Relaxed structures: Fm-3m Pt(111) on P3121 Te(10-10)

20 cells of Pt(111) on 5 of Te(10-10), with [21-3] along [1-21-3]; the film is strained by +1.4% and −2.3% in the plane and +0.8% along its normal. The learned potential PET-MAD placed the film on the substrate, for up to three pairs of terminations. DFT then relaxed up to 6 Å on each side of the interface, with the rest of the substrate held and the rest of the film rigid, and the same atoms of each slab alone.

The interface (Pt120Te90), relaxed in r2SCAN+rVV10:
210
Lattice="4.4666 5.9503 0 -13.3997 11.9007 0 0 0 50.4" pbc="T T F"
Te -6.184 5.838 7.685
Te -1.718 5.838 7.685
Te 2.749 5.838 7.685
Te -10.651 11.788 7.685
Te -6.184 11.788 7.685
Te 1.069 1.902 8.598
Te -7.864 7.852 8.598
Te -3.398 7.852 8.598
Te 1.069 7.852 8.598
Te -7.864 13.802 8.598
Te -1.65 3.876 9.71
Te 2.817 3.876 9.71
Te -10.583 9.827 9.71
Te -6.116 9.827 9.71
Te -1.65 9.826 9.71
Te -3.894 5.936 11.606
Te 0.573 5.936 11.606
Te -12.827 11.886 11.606
Te -8.36 11.886 11.606
Te -3.894 11.886 11.606
Te -1.185 1.983 12.619
Te -5.651 7.934 12.619
Te -1.185 7.934 12.619
Te -10.118 13.884 12.619
Te -5.651 13.884 12.619
Te -3.874 3.967 13.645
Te 0.592 3.967 13.645
Te -8.341 9.917 13.645
Te -3.874 9.917 13.645
Te -8.341 15.868 13.645
Te -6.107 5.95 15.461
Te -1.641 5.95 15.461
Te 2.826 5.95 15.461
Te -10.574 11.901 15.461
Te -6.107 11.901 15.461
Te 1.048 1.983 16.487
Te -7.885 7.934 16.487
Te -3.418 7.934 16.487
Te 1.048 7.934 16.487
Te -7.885 13.884 16.487
Te -1.641 3.967 17.514
Te 2.826 3.967 17.514
Te -10.574 9.917 17.514
Te -6.107 9.917 17.514
Te -1.641 9.917 17.514
Te -3.874 5.95 19.329
Te 0.592 5.95 19.329
Te -12.807 11.901 19.329
Te -8.341 11.901 19.329
Te -3.874 11.901 19.329
Te -1.185 1.983 20.356
Te -5.651 7.934 20.356
Te -1.185 7.934 20.356
Te -10.118 13.884 20.356
Te -5.651 13.884 20.356
Te -3.874 3.967 21.382
Te 0.592 3.967 21.382
Te -8.341 9.917 21.382
Te -3.874 9.917 21.382
Te -8.341 15.868 21.382
Te -6.107 5.95 23.198
Te -1.641 5.95 23.198
Te 2.826 5.95 23.198
Te -10.574 11.901 23.198
Te -6.107 11.901 23.198
Te 1.048 1.983 24.224
Te -7.885 7.934 24.224
Te -3.418 7.934 24.224
Te 1.048 7.934 24.224
Te -7.885 13.884 24.224
Te -1.727 4.026 25.233
Te 2.775 3.979 25.208
Te -1.71 9.946 25.224
Te -10.607 9.989 25.254
Te -6.21 9.968 25.253
Te -5.338 6.533 27.074
Te -1.066 6.923 27.108
Te -9.383 12.684 27.061
Te -5.328 13.053 27.261
Te 0.566 0.994 28.589
Te 2.325 6.428 28.597
Te 0.455 8.826 28.57
Te -7.525 14.426 28.55
Te -1.978 10.541 28.783
Te -7.738 8.193 29.246
Te -9.682 10.77 29.154
Te -1.063 4.597 29.276
Te -3.423 7.315 29.259
Te -5.391 10.69 29.28
Te -10.539 15.246 29.321
Pt -3.05 5.314 30.963
Pt 0.487 8.608 31.131
Pt -7.527 14.267 31.133
Pt 0.481 1.135 31.176
Pt 2.292 6.515 31.178
Pt -9.342 8.849 31.243
Pt -1.258 10.693 31.233
Pt -0.332 5.977 31.329
Pt -6.646 9.498 31.335
Pt -11.144 11.02 31.284
Pt -8.413 11.61 31.279
Pt -5.764 12.196 31.326
Pt -10.224 13.636 31.331
Pt -9.301 16.359 31.311
Pt -1.301 3.145 31.363
Pt 1.335 3.839 31.364
Pt -7.521 6.717 31.355
Pt -4.873 7.433 31.38
Pt -2.128 8.025 31.396
Pt -3.947 10.065 31.413
Pt -2.802 3.762 33.523
Pt 0.783 7.043 33.544
Pt -6.362 15.314 33.529
Pt -0.997 1.628 33.575
Pt 1.664 2.245 33.632
Pt -0.107 4.33 33.627
Pt 2.572 4.952 33.62
Pt -4.544 5.814 33.551
Pt -1.896 6.407 33.621
Pt -6.357 7.918 33.643
Pt -0.98 9.132 33.593
Pt -8.173 9.991 33.622
Pt -2.776 11.209 33.643
Pt -12.606 11.455 33.563
Pt -9.949 12.087 33.605
Pt -7.28 12.66 33.554
Pt -4.592 13.261 33.628
Pt -9.03 14.75 33.603
Pt -3.661 8.523 33.679
Pt -5.487 10.591 33.675
Pt 1.945 8.121 35.838
Pt 0.145 2.758 35.879
Pt -4.29 4.259 35.851
Pt -1.637 4.841 35.867
Pt 1.039 5.459 35.869
Pt 3.729 6.036 35.868
Pt -6.082 6.336 35.873
Pt -3.413 6.93 35.877
Pt -0.729 7.538 35.866
Pt -7.903 8.415 35.887
Pt -5.213 9.016 35.904
Pt -2.504 9.619 35.891
Pt -9.704 10.484 35.863
Pt -7.018 11.101 35.887
Pt -4.313 11.697 35.909
Pt -11.466 12.578 35.871
Pt -8.79 13.173 35.863
Pt -6.126 13.774 35.851
Pt -10.572 15.264 35.888
Pt -7.896 15.856 35.857
Pt 0.418 1.181 38.129
Pt -1.368 3.264 38.129
Pt 1.312 3.859 38.129
Pt -3.155 5.346 38.129
Pt -0.475 5.941 38.129
Pt 2.205 6.537 38.129
Pt -7.621 6.834 38.129
Pt -4.941 7.429 38.129
Pt -2.261 8.024 38.129
Pt 0.418 8.619 38.129
Pt -9.408 8.917 38.129
Pt -6.728 9.512 38.129
Pt -4.048 10.107 38.129
Pt -1.368 10.702 38.129
Pt -11.195 10.999 38.129
Pt -8.515 11.594 38.129
Pt -5.835 12.189 38.129
Pt -10.301 13.677 38.129
Pt -7.621 14.272 38.129
Pt -9.408 16.355 38.129
Pt -1.077 1.68 40.394
Pt 1.603 2.275 40.394
Pt -2.864 3.763 40.394
Pt -0.184 4.358 40.394
Pt 2.496 4.953 40.394
Pt -4.651 5.845 40.394
Pt -1.971 6.44 40.394
Pt 0.709 7.035 40.394
Pt -6.437 7.928 40.394
Pt -3.757 8.523 40.394
Pt -1.077 9.118 40.394
Pt -8.224 10.011 40.394
Pt -5.544 10.606 40.394
Pt -2.864 11.201 40.394
Pt -12.69 11.498 40.394
Pt -10.01 12.093 40.394
Pt -7.331 12.688 40.394
Pt -4.651 13.283 40.394
Pt -9.117 14.771 40.394
Pt -6.437 15.366 40.394
Pt 0.108 2.775 42.699
Pt -4.358 4.263 42.699
Pt -1.678 4.858 42.699
Pt 1.001 5.453 42.699
Pt 3.681 6.048 42.699
Pt -6.145 6.346 42.699
Pt -3.465 6.941 42.699
Pt -0.785 7.536 42.699
Pt 1.895 8.131 42.699
Pt -7.932 8.428 42.699
Pt -5.252 9.023 42.699
Pt -2.572 9.618 42.699
Pt -9.718 10.511 42.699
Pt -7.038 11.106 42.699
Pt -4.358 11.701 42.699
Pt -11.505 12.593 42.699
Pt -8.825 13.188 42.699
Pt -6.145 13.783 42.699
Pt -10.612 15.271 42.699
Pt -7.932 15.866 42.699

The strained slab of Fm-3m Pt(111) alone (Pt120), relaxed in r2SCAN+rVV10:
120
Lattice="4.4666 5.9503 0 -13.3997 11.9007 0 0 0 25.6" pbc="T T F"
Pt 0.536 1.181 7.154
Pt -1.25 3.263 7.154
Pt 1.43 3.858 7.156
Pt -3.036 5.346 7.155
Pt -0.357 5.941 7.155
Pt 2.323 6.536 7.155
Pt -7.503 6.834 7.155
Pt -4.823 7.429 7.155
Pt -2.143 8.024 7.154
Pt 0.537 8.618 7.155
Pt -9.29 8.916 7.155
Pt -6.61 9.511 7.155
Pt -3.93 10.107 7.154
Pt -1.25 10.701 7.155
Pt -11.076 10.999 7.154
Pt -8.396 11.593 7.155
Pt -5.716 12.189 7.154
Pt -10.183 13.676 7.155
Pt -7.503 14.272 7.155
Pt -9.29 16.354 7.156
Pt -0.983 1.683 9.434
Pt 1.697 2.278 9.434
Pt -2.77 3.766 9.434
Pt -0.09 4.361 9.434
Pt 2.59 4.956 9.434
Pt -4.556 5.849 9.434
Pt -1.877 6.444 9.434
Pt 0.804 7.038 9.434
Pt -6.343 7.931 9.434
Pt -3.663 8.526 9.434
Pt -0.983 9.121 9.434
Pt -8.129 10.013 9.434
Pt -5.449 10.609 9.433
Pt -2.769 11.204 9.434
Pt -12.596 11.501 9.434
Pt -9.916 12.096 9.434
Pt -7.236 12.691 9.434
Pt -4.556 13.286 9.434
Pt -9.023 14.774 9.434
Pt -6.343 15.369 9.434
Pt 0.18 2.781 11.681
Pt -4.287 4.269 11.681
Pt -1.607 4.864 11.681
Pt 1.073 5.459 11.681
Pt 3.753 6.054 11.681
Pt -6.073 6.351 11.681
Pt -3.393 6.947 11.681
Pt -0.714 7.542 11.681
Pt 1.966 8.137 11.681
Pt -7.86 8.434 11.681
Pt -5.18 9.029 11.681
Pt -2.5 9.624 11.681
Pt -9.646 10.516 11.681
Pt -6.967 11.112 11.681
Pt -4.287 11.707 11.681
Pt -11.433 12.599 11.681
Pt -8.753 13.194 11.681
Pt -6.073 13.789 11.681
Pt -10.54 15.277 11.681
Pt -7.86 15.872 11.681
Pt 0.448 1.205 13.931
Pt -1.339 3.288 13.931
Pt 1.341 3.883 13.931
Pt -3.125 5.37 13.931
Pt -0.446 5.966 13.931
Pt 2.234 6.561 13.931
Pt -7.592 6.858 13.931
Pt -4.912 7.453 13.931
Pt -2.232 8.048 13.931
Pt 0.448 8.643 13.931
Pt -9.379 8.941 13.931
Pt -6.699 9.536 13.931
Pt -4.019 10.131 13.931
Pt -1.339 10.726 13.931
Pt -11.165 11.023 13.931
Pt -8.485 11.618 13.931
Pt -5.806 12.213 13.931
Pt -10.272 13.701 13.931
Pt -7.592 14.296 13.931
Pt -9.379 16.379 13.931
Pt -1.048 1.704 16.196
Pt 1.632 2.299 16.196
Pt -2.835 3.787 16.196
Pt -0.155 4.382 16.196
Pt 2.525 4.977 16.196
Pt -4.621 5.869 16.196
Pt -1.941 6.464 16.196
Pt 0.738 7.059 16.196
Pt -6.408 7.952 16.196
Pt -3.728 8.547 16.196
Pt -1.048 9.142 16.196
Pt -8.195 10.034 16.196
Pt -5.515 10.63 16.196
Pt -2.835 11.225 16.196
Pt -12.661 11.522 16.196
Pt -9.981 12.117 16.196
Pt -7.301 12.712 16.196
Pt -4.621 13.307 16.196
Pt -9.088 14.795 16.196
Pt -6.408 15.39 16.196
Pt 0.137 2.799 18.501
Pt -4.329 4.287 18.501
Pt -1.649 4.882 18.501
Pt 1.031 5.477 18.501
Pt 3.711 6.072 18.501
Pt -6.116 6.37 18.501
Pt -3.436 6.965 18.501
Pt -0.756 7.56 18.501
Pt 1.924 8.155 18.501
Pt -7.902 8.452 18.501
Pt -5.222 9.047 18.501
Pt -2.543 9.642 18.501
Pt -9.689 10.535 18.501
Pt -7.009 11.13 18.501
Pt -4.329 11.725 18.501
Pt -11.476 12.617 18.501
Pt -8.796 13.212 18.501
Pt -6.116 13.807 18.501
Pt -10.582 15.295 18.501
Pt -7.902 15.89 18.501
